Relaxed structures from a DFT study of CHC adsorbed on Al-terminated θ-CuAl2(001) precovered with 13.7 O per nm²

They can include metastable forms and reference structures, such as a clean host or a free molecule. Learned potentials proposed many of the starting structures, and made any amorphous part.

A slab (Al64C2Cu24HO20), relaxed in rev-vdW-DF2 with the first 48 atoms held:
111
Lattice="12.0884 0 0 0 12.0884 0 0 0 25" pbc="T T F"
Al 3.979 0.957 6
Al 10.023 0.957 6
Al 0.957 2.065 6
Al 7.001 2.065 6
Al 5.088 3.979 6
Al 11.132 3.979 6
Al 2.065 5.088 6
Al 8.11 5.088 6
Al 3.979 7.001 6
Al 10.023 7.001 6
Al 0.957 8.11 6
Al 7.001 8.11 6
Al 5.088 10.023 6
Al 11.132 10.023 6
Al 2.065 11.132 6
Al 8.11 11.132 6
Cu 0 0 7.218
Cu 6.044 0 7.218
Cu 3.022 3.022 7.218
Cu 9.066 3.022 7.218
Cu 0 6.044 7.218
Cu 6.044 6.044 7.218
Cu 3.022 9.066 7.218
Cu 9.066 9.066 7.218
Al 2.065 0.957 8.435
Al 8.11 0.957 8.435
Al 5.088 2.065 8.435
Al 11.132 2.065 8.435
Al 0.957 3.979 8.435
Al 7.001 3.979 8.435
Al 3.979 5.088 8.435
Al 10.023 5.088 8.435
Al 2.065 7.001 8.435
Al 8.11 7.001 8.435
Al 5.088 8.11 8.435
Al 11.132 8.11 8.435
Al 0.957 10.023 8.435
Al 7.001 10.023 8.435
Al 3.979 11.132 8.435
Al 10.023 11.132 8.435
Cu 0 0 9.653
Cu 6.044 0 9.653
Cu 3.022 3.022 9.653
Cu 9.066 3.022 9.653
Cu 0 6.044 9.653
Cu 6.044 6.044 9.653
Cu 3.022 9.066 9.653
Cu 9.066 9.066 9.653
Al 6.968 2.167 10.735
Al 6.96 8.197 10.717
Al 9.961 0.856 10.838
Al 11.078 3.878 10.846
Al 2.111 5.084 10.827
Al 11.078 9.905 10.835
Al 2.106 11.17 10.764
Al 3.976 1.076 10.891
Al 1.034 2.04 10.947
Al 5.007 4.082 10.915
Al 9.966 6.908 10.853
Al 3.965 7.126 10.865
Al 5.055 10.133 10.861
Al 8.055 4.891 10.997
Al 1.069 8.103 10.979
Al 8.057 10.934 10.986
Cu 6.173 0.183 11.977
Cu 0.007 5.943 12.004
Cu 6.127 6.236 11.974
Cu 12.066 11.976 11.998
Cu 9.041 2.755 12.128
Cu 8.98 8.811 12.108
Cu 3.1 9.322 12.083
Cu 3.036 3.12 12.157
Al 4.464 11.039 13.646
Al 4.5 5.013 13.706
O 5.515 0.428 13.778
Al 1.636 4.28 13.808
O 0.08 5.166 13.819
O 5.497 6.507 13.785
Al 1.627 10.307 13.757
O 0.045 11.166 13.777
Al 7.702 3.85 13.894
Al 7.639 9.869 13.905
Al 8.77 1.098 14.068
O 5.863 3.852 14.129
Al 8.784 7.235 14.082
O 5.793 9.864 14.149
Al 2.712 1.531 14.26
O 8.723 5.369 14.284
O 8.737 11.324 14.331
O 2.802 11.729 14.258
O 2.849 5.564 14.442
Al 5.627 2.053 14.562
O 1.13 2.523 14.648
Al 5.58 8.085 14.631
O 1.231 8.627 14.58
Al 10.57 5.228 14.653
Al 10.594 11.165 14.708
O 7.482 2.13 14.809
O 10.466 0.927 14.933
Al 11.472 2.375 14.946
O 10.472 7.052 14.9
O 7.457 8.197 14.852
Al 2.524 7.307 15.125
O 4.021 2.12 15.24
Al 11.685 8.316 15.346
O 10.665 3.744 15.547
O 4.042 8.049 15.451
O 10.828 9.764 15.694
C 1.161 7.025 16.596
C 0.172 7.172 17.317
H 11.462 7.19 18.039

A slab (Al64C2Cu24HO20), relaxed in rev-vdW-DF2 with the first 48 atoms held:
111
Lattice="12.0884 0 0 0 12.0884 0 0 0 25" pbc="T T F"
Al 3.979 0.957 6
Al 10.023 0.957 6
Al 0.957 2.065 6
Al 7.001 2.065 6
Al 5.088 3.979 6
Al 11.132 3.979 6
Al 2.065 5.088 6
Al 8.11 5.088 6
Al 3.979 7.001 6
Al 10.023 7.001 6
Al 0.957 8.11 6
Al 7.001 8.11 6
Al 5.088 10.023 6
Al 11.132 10.023 6
Al 2.065 11.132 6
Al 8.11 11.132 6
Cu 0 0 7.218
Cu 6.044 0 7.218
Cu 3.022 3.022 7.218
Cu 9.066 3.022 7.218
Cu 0 6.044 7.218
Cu 6.044 6.044 7.218
Cu 3.022 9.066 7.218
Cu 9.066 9.066 7.218
Al 2.065 0.957 8.435
Al 8.11 0.957 8.435
Al 5.088 2.065 8.435
Al 11.132 2.065 8.435
Al 0.957 3.979 8.435
Al 7.001 3.979 8.435
Al 3.979 5.088 8.435
Al 10.023 5.088 8.435
Al 2.065 7.001 8.435
Al 8.11 7.001 8.435
Al 5.088 8.11 8.435
Al 11.132 8.11 8.435
Al 0.957 10.023 8.435
Al 7.001 10.023 8.435
Al 3.979 11.132 8.435
Al 10.023 11.132 8.435
Cu 0 0 9.653
Cu 6.044 0 9.653
Cu 3.022 3.022 9.653
Cu 9.066 3.022 9.653
Cu 0 6.044 9.653
Cu 6.044 6.044 9.653
Cu 3.022 9.066 9.653
Cu 9.066 9.066 9.653
Al 6.96 2.154 10.717
Al 6.968 8.213 10.735
Al 11.078 3.86 10.835
Al 2.106 5.127 10.764
Al 9.961 6.901 10.838
Al 11.079 9.923 10.844
Al 2.112 11.128 10.827
Al 9.966 0.864 10.853
Al 3.965 1.083 10.866
Al 5.055 4.09 10.861
Al 3.977 7.121 10.892
Al 1.035 8.083 10.946
Al 5.007 10.126 10.916
Al 1.069 2.059 10.978
Al 8.057 4.891 10.985
Al 8.055 10.935 10.996
Cu 6.126 0.194 11.974
Cu 12.066 5.932 11.997
Cu 6.172 6.229 11.977
Cu 0.008 11.988 12.004
Cu 8.981 2.768 12.107
Cu 3.1 3.279 12.083
Cu 9.042 8.801 12.128
Cu 3.036 9.164 12.158
Al 4.467 4.998 13.647
Al 4.503 11.06 13.706
O 5.5 0.466 13.787
Al 1.629 4.267 13.758
O 0.048 5.126 13.778
O 5.518 6.475 13.779
Al 1.639 10.328 13.808
O 0.083 11.212 13.819
Al 7.643 3.828 13.905
Al 7.704 9.897 13.893
Al 8.786 1.193 14.082
O 5.796 3.823 14.149
Al 8.772 7.146 14.069
O 5.864 9.899 14.13
O 8.739 5.284 14.332
O 2.805 5.689 14.258
Al 2.716 7.579 14.261
O 8.725 11.415 14.285
O 2.852 11.613 14.441
Al 5.584 2.044 14.632
O 1.234 2.587 14.583
Al 5.629 8.099 14.563
Al 10.597 5.125 14.709
O 1.133 8.569 14.651
Al 10.573 11.275 14.654
O 7.484 8.178 14.811
O 10.475 1.011 14.899
O 7.46 2.156 14.854
O 10.469 6.976 14.935
Al 11.476 8.423 14.95
Al 2.528 1.267 15.126
O 4.024 8.167 15.242
Al 11.688 2.275 15.347
O 4.046 2.009 15.452
O 10.671 9.794 15.551
O 10.831 3.723 15.695
C 1.166 0.981 16.596
C 0.172 1.119 17.311
H 11.457 1.124 18.029

A slab (Al64C2Cu24HO20), relaxed in rev-vdW-DF2 with the first 48 atoms held:
111
Lattice="12.0884 0 0 0 12.0884 0 0 0 25" pbc="T T F"
Al 3.979 0.957 6
Al 10.023 0.957 6
Al 0.957 2.065 6
Al 7.001 2.065 6
Al 5.088 3.979 6
Al 11.132 3.979 6
Al 2.065 5.088 6
Al 8.11 5.088 6
Al 3.979 7.001 6
Al 10.023 7.001 6
Al 0.957 8.11 6
Al 7.001 8.11 6
Al 5.088 10.023 6
Al 11.132 10.023 6
Al 2.065 11.132 6
Al 8.11 11.132 6
Cu 0 0 7.218
Cu 6.044 0 7.218
Cu 3.022 3.022 7.218
Cu 9.066 3.022 7.218
Cu 0 6.044 7.218
Cu 6.044 6.044 7.218
Cu 3.022 9.066 7.218
Cu 9.066 9.066 7.218
Al 2.065 0.957 8.435
Al 8.11 0.957 8.435
Al 5.088 2.065 8.435
Al 11.132 2.065 8.435
Al 0.957 3.979 8.435
Al 7.001 3.979 8.435
Al 3.979 5.088 8.435
Al 10.023 5.088 8.435
Al 2.065 7.001 8.435
Al 8.11 7.001 8.435
Al 5.088 8.11 8.435
Al 11.132 8.11 8.435
Al 0.957 10.023 8.435
Al 7.001 10.023 8.435
Al 3.979 11.132 8.435
Al 10.023 11.132 8.435
Cu 0 0 9.653
Cu 6.044 0 9.653
Cu 3.022 3.022 9.653
Cu 9.066 3.022 9.653
Cu 0 6.044 9.653
Cu 6.044 6.044 9.653
Cu 3.022 9.066 9.653
Cu 9.066 9.066 9.653
Al 3.891 0.936 10.699
Al 11.18 3.907 10.713
Al 6.843 8.261 10.687
Al 5.084 4.049 10.839
Al 9.932 6.921 10.8
Al 3.941 7.002 10.762
Al 10.056 0.944 10.908
Al 7.039 2.103 10.884
Al 2.04 5.033 10.894
Al 7.999 4.965 10.917
Al 0.971 8.106 10.924
Al 4.936 10.159 10.882
Al 1.974 11.02 10.869
Al 8.041 11.096 10.856
Al 1.052 2.035 10.953
Al 11.017 9.99 11.15
Cu 5.974 0.172 11.983
Cu 12.043 6.021 11.96
Cu 6.17 6.273 11.997
Cu 0.126 0.156 12.149
Cu 9.035 2.977 12.065
Cu 3.113 3.159 12.077
Cu 8.666 8.843 12.084
Cu 3.065 9.019 12.171
O 10.396 9.761 12.874
Al 4.243 5.239 13.499
Al 11.211 2.128 13.612
Al 1.343 4.293 13.646
Al 4.262 11.025 13.639
Al 8.303 1.079 13.735
Al 2.043 1.29 13.688
O 10.31 3.646 13.662
Al 7.269 3.982 13.669
O 5.282 6.667 13.733
O 5.28 0.411 13.815
Al 1.454 7.128 13.764
Al 10.27 5.386 13.934
Al 8.168 7.122 13.94
O 3.444 2.351 14.003
O 0.064 5.598 14.018
Al 7.422 9.86 13.961
O 12.073 11.384 14.037
Al 5.236 2.17 14.053
O 5.468 4.012 14.076
C 2.92 9.034 14.128
O 5.641 9.925 14.09
Al 1.339 10.234 14.077
O 8.284 11.405 14.123
O 0.783 2.611 14.245
O 8.321 5.33 14.239
O 2.573 5.619 14.163
O 2.608 11.7 14.153
Al 10.238 11.237 14.338
O 10.045 0.998 14.385
O 7.119 2.266 14.403
O 9.948 7.126 14.376
O 0.424 8.507 14.381
Al 10.759 8.698 14.378
Al 5.377 8.191 14.627
O 7.191 8.227 14.943
C 3.548 8.53 15.242
O 10.142 9.894 15.453
H 3.049 8.581 16.225

A slab (Al64Cu24O20), relaxed in rev-vdW-DF2 with the first 48 atoms held:
108
Lattice="12.0884 0 0 0 12.0884 0 0 0 25" pbc="T T F"
Al 3.979 0.957 6
Al 10.023 0.957 6
Al 0.957 2.065 6
Al 7.001 2.065 6
Al 5.088 3.979 6
Al 11.132 3.979 6
Al 2.065 5.088 6
Al 8.11 5.088 6
Al 3.979 7.001 6
Al 10.023 7.001 6
Al 0.957 8.11 6
Al 7.001 8.11 6
Al 5.088 10.023 6
Al 11.132 10.023 6
Al 2.065 11.132 6
Al 8.11 11.132 6
Cu 0 0 7.218
Cu 6.044 0 7.218
Cu 3.022 3.022 7.218
Cu 9.066 3.022 7.218
Cu 0 6.044 7.218
Cu 6.044 6.044 7.218
Cu 3.022 9.066 7.218
Cu 9.066 9.066 7.218
Al 2.065 0.957 8.435
Al 8.11 0.957 8.435
Al 5.088 2.065 8.435
Al 11.132 2.065 8.435
Al 0.957 3.979 8.435
Al 7.001 3.979 8.435
Al 3.979 5.088 8.435
Al 10.023 5.088 8.435
Al 2.065 7.001 8.435
Al 8.11 7.001 8.435
Al 5.088 8.11 8.435
Al 11.132 8.11 8.435
Al 0.957 10.023 8.435
Al 7.001 10.023 8.435
Al 3.979 11.132 8.435
Al 10.023 11.132 8.435
Cu 0 0 9.653
Cu 6.044 0 9.653
Cu 3.022 3.022 9.653
Cu 9.066 3.022 9.653
Cu 0 6.044 9.653
Cu 6.044 6.044 9.653
Cu 3.022 9.066 9.653
Cu 9.066 9.066 9.653
Al 6.952 2.205 10.717
Al 6.951 8.249 10.717
Al 11.07 3.894 10.847
Al 2.087 5.066 10.806
Al 11.071 9.939 10.847
Al 2.087 11.11 10.805
Al 9.965 0.888 10.857
Al 3.957 1.063 10.88
Al 1.021 2.048 10.93
Al 4.988 4.121 10.923
Al 9.964 6.932 10.857
Al 3.956 7.107 10.88
Al 1.022 8.092 10.931
Al 4.987 10.167 10.923
Al 8.068 4.924 10.965
Al 8.068 10.968 10.965
Cu 6.176 0.236 11.964
Cu 12.075 5.966 11.994
Cu 6.176 6.28 11.964
Cu 12.076 12.008 11.994
Cu 9.019 2.816 12.112
Cu 3.029 3.11 12.137
Cu 9.019 8.86 12.112
Cu 3.029 9.155 12.138
Al 4.541 5.112 13.635
Al 4.54 11.157 13.637
Al 1.651 4.384 13.721
Al 1.65 10.428 13.722
O 5.578 0.537 13.785
O 0.072 5.224 13.818
O 5.578 6.581 13.785
O 0.072 11.269 13.82
Al 7.692 3.931 13.879
Al 7.692 9.975 13.88
Al 8.756 1.236 14.055
O 5.855 3.931 14.112
Al 8.756 7.28 14.054
O 5.855 9.976 14.113
Al 2.733 1.621 14.239
O 2.86 5.742 14.209
Al 2.734 7.666 14.237
O 2.86 11.786 14.21
O 8.721 5.428 14.283
O 8.721 11.473 14.283
Al 5.638 2.148 14.584
O 1.153 2.6 14.633
Al 5.637 8.193 14.583
O 1.153 8.645 14.632
Al 10.564 5.281 14.651
Al 10.564 11.325 14.651
O 7.49 2.254 14.838
O 7.49 8.298 14.837
O 10.465 1.054 14.906
O 10.466 7.098 14.905
Al 11.507 2.473 14.963
Al 11.507 8.517 14.963
O 4.03 2.175 15.252
O 4.03 8.22 15.252
O 10.681 3.824 15.573
O 10.679 9.868 15.572
